Relaxed structures from a DFT study of Ni on Ru's site in RuAl (Pm-3m)

They can include metastable forms and reference structures, such as a clean host or a free molecule. Learned potentials proposed many of the starting structures, and made any amorphous part.

A periodic cell (Al64NiRu63), relaxed in PBEsol:
128
Lattice="11.9032 0 0 0 11.9032 0 0 0 11.9032" pbc="T T T"
Ru 5.952 0 -0.001
Ru 8.961 0 -0.001
Ni 11.902 -0.001 0
Ru 0 2.944 -0.001
Ru 5.952 2.976 -0.001
Ru 8.934 2.97 -0.001
Ru 0 5.952 -0.001
Ru 2.977 5.952 -0.001
Ru 5.952 5.952 -0.001
Ru 8.928 5.952 -0.001
Ru 5.952 8.928 -0.001
Ru 8.934 8.933 -0.001
Ru 0.001 8.96 0
Al 1.492 1.491 1.489
Al 4.462 1.484 1.483
Al 7.442 1.484 1.483
Al 10.412 1.491 1.491
Al 1.485 4.461 1.482
Al 4.462 4.462 1.483
Al 7.442 4.462 1.483
Al 10.42 4.462 1.483
Al 1.484 7.441 1.483
Al 4.463 7.441 1.483
Al 7.441 7.441 1.483
Al 10.42 7.441 1.483
Al 1.492 10.412 1.49
Al 4.462 10.419 1.483
Al 7.442 10.419 1.483
Al 10.412 10.412 1.491
Ru 0.001 0 2.943
Ru 2.97 0.001 2.969
Ru 5.952 0 2.975
Ru 8.934 0 2.969
Ru 0.001 2.97 2.97
Ru 2.978 2.978 2.977
Ru 5.952 2.973 2.972
Ru 8.926 2.978 2.977
Ru 0.001 5.951 2.975
Ru 2.974 5.952 2.972
Ru 5.952 5.952 2.972
Ru 8.93 5.952 2.973
Ru 0.001 8.933 2.969
Ru 2.978 8.925 2.977
Ru 5.952 8.93 2.972
Ru 8.926 8.925 2.977
Al 1.485 1.484 4.461
Al 4.463 1.484 4.461
Al 7.441 1.484 4.462
Al 10.419 1.484 4.461
Al 1.485 4.462 4.461
Al 4.465 4.465 4.464
Al 7.439 4.465 4.464
Al 10.42 4.462 4.461
Al 1.485 7.441 4.462
Al 4.465 7.438 4.464
Al 7.439 7.438 4.464
Al 10.42 7.441 4.461
Al 1.485 10.42 4.461
Al 4.462 10.419 4.461
Al 7.441 10.419 4.461
Al 10.42 10.419 4.461
Ru 0 0 5.951
Ru 2.977 0 5.951
Ru 5.952 0 5.95
Ru 8.928 0 5.95
Ru 0.001 2.976 5.951
Ru 2.974 2.973 5.951
Ru 5.952 2.974 5.951
Ru 8.93 2.974 5.951
Ru 0.001 5.952 5.951
Ru 2.974 5.951 5.951
Ru 5.952 5.952 5.951
Ru 8.93 5.952 5.951
Ru 0.001 8.927 5.951
Ru 2.974 8.93 5.951
Ru 5.952 8.93 5.951
Ru 8.93 8.93 5.95
Al 1.485 1.484 7.441
Al 4.463 1.484 7.44
Al 7.441 1.484 7.44
Al 10.42 1.484 7.44
Al 1.485 4.462 7.44
Al 4.465 4.465 7.438
Al 7.439 4.465 7.438
Al 10.42 4.462 7.44
Al 1.484 7.441 7.44
Al 4.465 7.438 7.438
Al 7.439 7.439 7.437
Al 10.42 7.441 7.44
Al 1.485 10.419 7.441
Al 4.463 10.419 7.44
Al 7.442 10.419 7.44
Al 10.42 10.419 7.44
Ru 2.971 0.001 8.933
Ru 5.953 0 8.926
Ru 8.934 0 8.932
Ru 0 2.97 8.933
Ru 2.979 2.978 8.925
Ru 5.952 2.974 8.929
Ru 8.926 2.978 8.925
Ru 0.001 5.951 8.927
Ru 2.974 5.952 8.929
Ru 5.952 5.952 8.929
Ru 8.93 5.952 8.929
Ru 0.001 8.933 8.932
Ru 2.978 8.925 8.925
Ru 5.952 8.93 8.929
Ru 8.926 8.925 8.925
Ru 0.001 0 8.959
Al 1.491 1.491 10.412
Al 4.463 1.483 10.418
Al 7.442 1.483 10.418
Al 10.413 1.491 10.412
Al 1.484 4.461 10.419
Al 4.463 4.463 10.419
Al 7.442 4.463 10.418
Al 10.42 4.462 10.419
Al 1.484 7.441 10.419
Al 4.463 7.441 10.419
Al 7.441 7.441 10.418
Al 10.42 7.441 10.419
Al 1.491 10.413 10.411
Al 4.462 10.419 10.418
Al 7.442 10.419 10.418
Al 10.413 10.412 10.411
Ru 2.944 0 11.902
Ru 2.971 2.969 11.902
Ru 2.97 8.933 11.902
